Relaxed structures from a DFT study of these cases:
- the N-N pair (interstitial N) in Ir (Fm-3m); 108-site supercell
- interstitial N in Ir (Fm-3m); 108-site supercell

They can include metastable forms, forms that only their symmetry keeps from distorting, and reference structures, such as a clean host or a free molecule. Many lattices were held, and may come from another functional. Learned potentials proposed many of the starting structures, and made any amorphous part.

A supercell with interstitial N and interstitial N (108 Ir and 2 N atoms), relaxed in r2SCAN:
110
Lattice="0 -11.5579 0 -11.5579 0 0 0 0 -11.5579" pbc="T T T"
Ir -7.705 -9.457 -9.806
Ir -9.806 -0.165 -9.796
Ir -5.604 -0.165 -9.796
Ir -3.836 -9.628 -9.635
Ir -0.016 -9.628 -9.635
Ir -9.651 -7.675 -9.636
Ir -5.759 -7.675 -9.636
Ir -1.926 -7.693 -9.629
Ir -7.705 -5.777 -9.63
Ir -3.851 -5.777 -9.634
Ir -0.001 -5.777 -9.634
Ir -9.636 -3.862 -9.635
Ir -5.775 -3.862 -9.635
Ir -1.926 -3.878 -9.637
Ir -3.808 -1.978 -9.636
Ir -0.045 -1.978 -9.636
Ir -7.705 -1.95 -9.647
Ir -1.926 -0.003 -9.634
N -8.812 -10.595 -8.668
N -6.599 -10.595 -8.668
Ir -1.926 -9.629 -7.703
Ir -7.705 -7.682 -7.69
Ir -3.808 -7.654 -7.701
Ir -0.045 -7.654 -7.701
Ir -9.636 -5.77 -7.702
Ir -5.775 -5.77 -7.702
Ir -1.926 -5.753 -7.7
Ir -7.705 -3.855 -7.706
Ir -3.851 -3.855 -7.703
Ir -0.001 -3.855 -7.703
Ir -9.651 -1.956 -7.701
Ir -5.759 -1.956 -7.701
Ir -1.926 -1.938 -7.708
Ir -3.836 -0.004 -7.702
Ir -0.016 -0.004 -7.702
Ir -9.806 -9.467 -7.541
Ir -5.604 -9.467 -7.541
Ir -7.705 -0.175 -7.53
Ir -1.926 -11.555 -5.767
Ir -7.705 -9.616 -5.756
Ir -1.926 -7.692 -5.766
Ir -7.705 -5.768 -5.766
Ir -3.846 -5.766 -5.774
Ir -0.006 -5.766 -5.774
Ir -9.634 -3.856 -5.772
Ir -5.777 -3.856 -5.772
Ir -1.926 -3.85 -5.778
Ir -3.845 -1.925 -5.78
Ir -0.007 -1.925 -5.78
Ir -3.808 -9.627 -5.728
Ir -0.045 -9.627 -5.728
Ir -9.629 -7.656 -5.729
Ir -5.782 -7.656 -5.729
Ir -7.705 -1.984 -5.721
Ir -9.651 -0.004 -5.749
Ir -5.759 -0.004 -5.749
Ir -7.705 -11.557 -3.85
Ir -3.85 -3.853 -3.852
Ir -0.003 -3.853 -3.852
Ir -1.926 -1.927 -3.855
Ir -3.851 -0.002 -3.85
Ir -0.001 -0.002 -3.85
Ir -9.636 -9.628 -3.843
Ir -5.775 -9.628 -3.843
Ir -1.926 -9.626 -3.827
Ir -7.705 -7.692 -3.842
Ir -3.846 -7.7 -3.839
Ir -0.006 -7.7 -3.839
Ir -9.639 -5.767 -3.841
Ir -5.771 -5.767 -3.841
Ir -1.926 -5.772 -3.846
Ir -7.705 -3.873 -3.832
Ir -9.634 -1.933 -3.849
Ir -5.777 -1.933 -3.849
Ir -1.926 -0.005 -1.952
Ir -7.705 -9.633 -1.929
Ir -3.851 -9.63 -1.929
Ir -0.001 -9.63 -1.929
Ir -9.634 -7.698 -1.93
Ir -5.777 -7.698 -1.93
Ir -1.926 -7.705 -1.924
Ir -7.705 -5.758 -1.947
Ir -3.85 -5.779 -1.927
Ir -0.003 -5.779 -1.927
Ir -9.639 -3.865 -1.938
Ir -5.771 -3.865 -1.938
Ir -1.926 -3.859 -1.933
Ir -7.705 -1.94 -1.937
Ir -3.846 -1.931 -1.94
Ir -0.006 -1.931 -1.94
Ir -9.636 -0.004 -1.936
Ir -5.775 -0.004 -1.936
Ir -7.705 -7.647 -0.058
Ir -3.808 -0.005 -0.051
Ir -0.045 -0.005 -0.051
Ir -9.651 -9.627 -0.03
Ir -5.759 -9.627 -0.03
Ir -1.926 -9.635 -0.012
Ir -3.845 -7.706 0.001
Ir -0.007 -7.706 0.001
Ir -9.634 -5.775 -0.007
Ir -5.777 -5.775 -0.007
Ir -1.926 -5.782 -0.001
Ir -7.705 -3.863 -0.013
Ir -3.846 -3.866 -0.005
Ir -0.006 -3.866 -0.005
Ir -9.629 -1.976 -0.05
Ir -5.782 -1.976 -0.05
Ir -1.926 -1.939 -0.013
Ir -7.705 -0.016 -0.023

A supercell with interstitial N and interstitial N (108 Ir and 2 N atoms), relaxed in r2SCAN:
110
Lattice="0 -11.5579 0 -11.5579 0 0 0 0 -11.5579" pbc="T T T"
N -8.719 -8.674 -10.589
Ir -9.788 -0.147 -9.784
Ir -7.359 -9.632 -9.632
Ir -3.841 -9.632 -9.632
Ir -0.033 -9.632 -9.632
Ir -1.936 -7.698 -9.63
Ir -5.71 -7.645 -9.617
Ir -7.702 -5.768 -9.628
Ir -3.839 -5.761 -9.632
Ir -0.044 -5.739 -9.627
Ir -9.631 -3.853 -9.632
Ir -5.774 -3.853 -9.632
Ir -1.94 -3.853 -9.632
Ir -0.044 -1.966 -9.636
Ir -7.702 -1.937 -9.635
Ir -3.839 -1.944 -9.631
Ir -5.71 -0.06 -9.646
Ir -1.936 -0.007 -9.633
Ir -9.788 -7.558 -9.479
N -8.719 -10.589 -8.674
Ir -1.936 -9.63 -7.698
Ir -7.696 -7.706 -7.706
Ir -3.839 -7.693 -7.693
Ir -0.075 -7.663 -7.663
Ir -5.776 -5.772 -7.701
Ir -1.943 -5.761 -7.696
Ir -9.631 -5.735 -7.664
Ir -7.705 -3.851 -7.698
Ir -3.849 -3.855 -7.702
Ir -0.007 -3.844 -7.701
Ir -5.745 -1.96 -7.704
Ir -9.636 -1.934 -7.704
Ir -1.929 -1.933 -7.704
Ir -3.839 -0.006 -7.7
Ir -0.015 -0.002 -7.704
Ir -5.71 -9.617 -7.645
Ir -9.788 -9.479 -7.558
Ir -7.577 -0.128 -7.577
Ir -7.702 -9.628 -5.768
Ir -3.839 -9.632 -5.761
Ir -5.776 -7.701 -5.772
Ir -1.943 -7.696 -5.761
Ir -7.707 -5.767 -5.767
Ir -3.852 -5.775 -5.775
Ir -0.009 -5.764 -5.764
Ir -5.775 -3.858 -5.775
Ir -9.634 -3.846 -5.766
Ir -1.93 -3.849 -5.775
Ir -7.7 -1.949 -5.757
Ir -3.844 -1.932 -5.773
Ir 0.001 -1.925 -5.78
Ir -9.636 -0.001 -5.772
Ir -1.929 -0.002 -5.772
Ir -0.044 -9.627 -5.739
Ir -9.631 -7.664 -5.735
Ir -5.745 -0.001 -5.745
Ir -9.631 -9.632 -3.853
Ir -5.774 -9.632 -3.853
Ir -1.94 -9.632 -3.853
Ir -7.705 -7.698 -3.851
Ir -3.849 -7.702 -3.855
Ir -5.775 -5.775 -3.858
Ir -7.7 -3.853 -3.853
Ir -3.852 -3.853 -3.853
Ir -0.002 -3.853 -3.853
Ir -9.634 -1.939 -3.859
Ir -1.93 -1.93 -3.857
Ir -7.705 -0.007 -3.855
Ir -0.007 -0.004 -3.862
Ir -0.007 -7.701 -3.844
Ir -9.634 -5.766 -3.846
Ir -1.93 -5.775 -3.849
Ir -5.775 -1.93 -3.847
Ir -3.849 -0.003 -3.85
Ir -0.044 -9.636 -1.966
Ir -5.745 -7.704 -1.96
Ir -9.631 -0.041 -1.97
Ir -7.702 -9.635 -1.937
Ir -3.839 -9.631 -1.944
Ir -9.636 -7.704 -1.934
Ir -1.929 -7.704 -1.933
Ir -7.7 -5.757 -1.949
Ir -3.844 -5.773 -1.932
Ir 0.001 -5.78 -1.925
Ir -9.634 -3.859 -1.939
Ir -1.93 -3.857 -1.93
Ir -5.775 -3.847 -1.93
Ir -7.707 -1.938 -1.938
Ir -3.852 -1.93 -1.93
Ir -0.009 -1.941 -1.941
Ir -5.776 -0.004 -1.933
Ir -1.943 -0.01 -1.945
Ir -9.788 -9.784 -0.147
Ir -5.71 -9.646 -0.06
Ir -7.577 -7.577 -0.128
Ir -1.936 -9.633 -0.007
Ir -3.839 -7.7 -0.006
Ir -0.015 -7.704 -0.002
Ir -9.636 -5.772 -0.001
Ir -1.929 -5.772 -0.002
Ir -5.745 -5.745 -0.001
Ir -7.705 -3.855 -0.007
Ir -0.007 -3.862 -0.004
Ir -3.849 -3.85 -0.003
Ir -9.631 -1.97 -0.041
Ir -5.776 -1.933 -0.004
Ir -1.943 -1.945 -0.01
Ir -7.696 0.001 0.001
Ir -3.839 -0.012 -0.012
Ir -0.075 -0.043 -0.043

A supercell with interstitial N and interstitial N (108 Ir and 2 N atoms), relaxed in r2SCAN:
110
Lattice="0 -11.5579 0 -11.5579 0 0 0 0 -11.5579" pbc="T T T"
N -6.765 -0.94 -10.572
Ir -7.565 -9.476 -9.772
Ir -9.788 -0.141 -9.772
Ir -3.809 -9.591 -9.633
Ir -0.014 -9.623 -9.637
Ir -9.641 -7.691 -9.637
Ir -5.738 -7.662 -9.63
Ir -1.921 -7.692 -9.631
Ir -7.705 -5.779 -9.632
Ir -3.839 -5.774 -9.632
Ir -0.013 -5.784 -9.631
Ir -9.672 -3.896 -9.633
Ir -5.77 -3.867 -9.627
Ir -1.931 -3.866 -9.632
Ir -0.044 -1.967 -9.63
Ir -3.838 -1.935 -9.627
Ir -1.926 0 -9.632
Ir -5.623 -11.417 -9.491
Ir -7.846 -2.082 -9.491
N -8.646 -10.617 -8.691
Ir -5.762 -9.595 -7.669
Ir -1.92 -9.627 -7.7
Ir -7.7 -7.691 -7.696
Ir -3.843 -7.69 -7.7
Ir -0.029 -7.676 -7.706
Ir -9.637 -5.786 -7.7
Ir -5.772 -5.779 -7.698
Ir -1.93 -5.775 -7.702
Ir -7.704 -3.896 -7.665
Ir -3.846 -3.86 -7.702
Ir -0.015 -3.862 -7.7
Ir -5.742 -1.963 -7.689
Ir -9.668 -1.943 -7.669
Ir -1.926 -1.933 -7.698
Ir -3.809 -0.001 -7.665
Ir -0.014 -0.005 -7.696
Ir -9.757 -9.506 -7.58
Ir -7.565 -0.141 -7.549
Ir -7.7 -9.623 -5.765
Ir -3.843 -9.626 -5.764
Ir -5.776 -7.698 -5.772
Ir -1.93 -7.699 -5.773
Ir -7.706 -5.784 -5.766
Ir -3.851 -5.779 -5.777
Ir -0.006 -5.776 -5.773
Ir -9.637 -3.862 -5.764
Ir -5.773 -3.868 -5.77
Ir -1.926 -3.854 -5.777
Ir -3.838 -1.932 -5.77
Ir -0.007 -1.929 -5.772
Ir -9.641 -0.005 -5.765
Ir -1.921 0.001 -5.766
Ir -5.738 -11.557 -5.735
Ir -0.029 -9.632 -5.75
Ir -9.631 -7.676 -5.75
Ir -7.707 -1.967 -5.735
Ir -9.637 -9.627 -3.859
Ir -5.772 -9.625 -3.853
Ir -7.706 -7.692 -3.858
Ir -3.851 -7.703 -3.853
Ir -5.776 -5.783 -3.856
Ir -1.926 -5.779 -3.853
Ir -3.846 -3.859 -3.856
Ir -0.002 -3.854 -3.853
Ir -9.638 -1.933 -3.853
Ir -1.923 -1.929 -3.856
Ir -7.705 0 -3.853
Ir -0.013 0.001 -3.858
Ir -1.93 -9.629 -3.849
Ir -0.006 -7.699 -3.849
Ir -9.635 -5.775 -3.849
Ir -7.705 -3.866 -3.847
Ir -5.774 -1.931 -3.846
Ir -3.839 -0.001 -3.847
Ir -7.704 -9.591 -1.97
Ir -5.779 -3.882 -1.956
Ir -3.823 -1.926 -1.956
Ir -9.672 -0.001 -1.97
Ir -5.77 -11.553 -1.94
Ir -3.846 -9.628 -1.933
Ir -0.015 -9.626 -1.936
Ir -9.637 -7.69 -1.936
Ir -5.773 -7.696 -1.941
Ir -1.926 -7.703 -1.928
Ir -7.705 -5.774 -1.94
Ir -3.846 -5.782 -1.933
Ir -0.002 -5.779 -1.928
Ir -9.635 -3.86 -1.933
Ir -1.923 -3.859 -1.933
Ir -7.71 -1.935 -1.94
Ir -0.009 -1.932 -1.941
Ir -1.931 -0.001 -1.94
Ir -7.846 -11.417 -0.156
Ir -5.654 -2.052 -0.125
Ir -3.838 -11.553 -0.009
Ir -0.044 -11.557 -0.041
Ir -9.668 -9.595 -0.016
Ir -5.742 -9.615 -0.037
Ir -1.926 -9.625 -0.007
Ir -7.707 -7.662 -0.041
Ir -3.838 -7.696 -0.006
Ir -0.007 -7.698 -0.003
Ir -9.638 -5.779 -0.007
Ir -5.774 -5.772 -0.005
Ir -1.923 -5.783 -0.003
Ir -7.71 -3.867 -0.009
Ir -3.823 -3.882 0.001
Ir -0.009 -3.868 -0.006
Ir -9.648 -1.963 -0.037
Ir -1.933 -1.931 -0.005

A supercell with interstitial N and interstitial N (108 Ir and 2 N atoms), relaxed in r2SCAN:
110
Lattice="0 -11.5579 0 -11.5579 0 0 0 0 -11.5579" pbc="T T T"
Ir -7.847 -9.49 -9.773
Ir -5.637 -3.994 -9.773
Ir -7.844 -1.794 -9.77
Ir -5.641 -0.132 -9.77
Ir -1.919 -11.553 -9.634
Ir -9.68 -11.527 -9.637
Ir -3.835 -9.626 -9.634
Ir -0.011 -9.624 -9.636
Ir -9.672 -7.674 -9.633
Ir -5.774 -7.698 -9.636
Ir -1.917 -7.707 -9.635
Ir -7.71 -5.787 -9.636
Ir -3.812 -5.81 -9.633
Ir -0.01 -5.778 -9.635
Ir -9.649 -3.859 -9.634
Ir -1.915 -3.86 -9.636
Ir -3.805 -1.957 -9.637
Ir -0.007 -1.932 -9.634
N -6.742 -10.585 -8.668
N -6.742 -2.899 -8.668
Ir -0.007 -11.553 -7.703
Ir -3.805 -11.527 -7.7
Ir -9.649 -9.626 -7.703
Ir -1.915 -9.624 -7.701
Ir -7.71 -7.698 -7.701
Ir -3.812 -7.674 -7.704
Ir -0.01 -7.707 -7.702
Ir -9.672 -5.81 -7.704
Ir -5.774 -5.787 -7.701
Ir -1.917 -5.778 -7.702
Ir -3.835 -3.859 -7.703
Ir -0.011 -3.86 -7.701
Ir -9.68 -1.957 -7.7
Ir -1.919 -1.932 -7.703
Ir -5.637 -9.49 -7.563
Ir -7.847 -3.994 -7.563
Ir -5.641 -1.794 -7.567
Ir -7.844 -0.132 -7.567
Ir -1.914 -11.554 -5.768
Ir -7.708 -9.626 -5.761
Ir -0.002 -9.63 -5.773
Ir -9.636 -7.714 -5.775
Ir -1.918 -7.701 -5.774
Ir -3.849 -5.771 -5.775
Ir -0.009 -5.783 -5.774
Ir -5.777 -3.859 -5.761
Ir -1.924 -3.854 -5.773
Ir -0.013 -1.93 -5.768
Ir -5.774 -11.527 -5.731
Ir -3.812 -9.624 -5.738
Ir -5.778 -7.674 -5.738
Ir -7.706 -5.81 -5.738
Ir -9.672 -3.86 -5.738
Ir -7.711 -1.957 -5.731
Ir -3.817 -1.924 -5.744
Ir -9.667 -0.003 -5.744
Ir -9.637 -9.63 -3.85
Ir -3.847 -3.854 -3.85
Ir -7.707 -11.553 -3.846
Ir -3.842 -11.554 -3.84
Ir -5.775 -9.624 -3.842
Ir -1.917 -9.627 -3.843
Ir -7.708 -7.707 -3.843
Ir -3.848 -7.701 -3.844
Ir -0.003 -7.708 -3.849
Ir -9.637 -5.783 -3.844
Ir -5.776 -5.778 -3.843
Ir -1.923 -5.777 -3.849
Ir -7.71 -3.86 -3.842
Ir -0.01 -3.857 -3.843
Ir -9.642 -1.93 -3.84
Ir -5.777 -1.932 -3.846
Ir -1.919 -1.924 -3.845
Ir -0.007 -0.002 -3.845
Ir -9.642 -11.554 -1.939
Ir -5.777 -11.553 -1.933
Ir -7.71 -9.624 -1.937
Ir -3.847 -9.63 -1.929
Ir -0.01 -9.627 -1.936
Ir -9.637 -7.701 -1.935
Ir -5.776 -7.707 -1.936
Ir -1.923 -7.708 -1.93
Ir -7.708 -5.778 -1.936
Ir -3.848 -5.783 -1.935
Ir -0.003 -5.777 -1.93
Ir -9.637 -3.854 -1.929
Ir -5.775 -3.86 -1.937
Ir -1.917 -3.857 -1.936
Ir -7.707 -1.932 -1.933
Ir -3.842 -1.93 -1.939
Ir -0.007 -1.924 -1.934
Ir -1.919 -0.002 -1.934
Ir -0.013 -11.554 -0.011
Ir -7.711 -11.527 -0.048
Ir -9.672 -9.624 -0.041
Ir -5.777 -9.626 -0.017
Ir -1.924 -9.63 -0.006
Ir -7.706 -7.674 -0.041
Ir -3.849 -7.714 -0.004
Ir -0.009 -7.701 -0.005
Ir -9.636 -5.771 -0.004
Ir -5.778 -5.81 -0.041
Ir -1.918 -5.783 -0.005
Ir -7.708 -3.859 -0.017
Ir -3.812 -3.86 -0.041
Ir -0.002 -3.854 -0.006
Ir -5.774 -1.957 -0.048
Ir -9.667 -1.924 -0.035
Ir -1.914 -1.93 -0.011
Ir -3.817 -0.003 -0.035
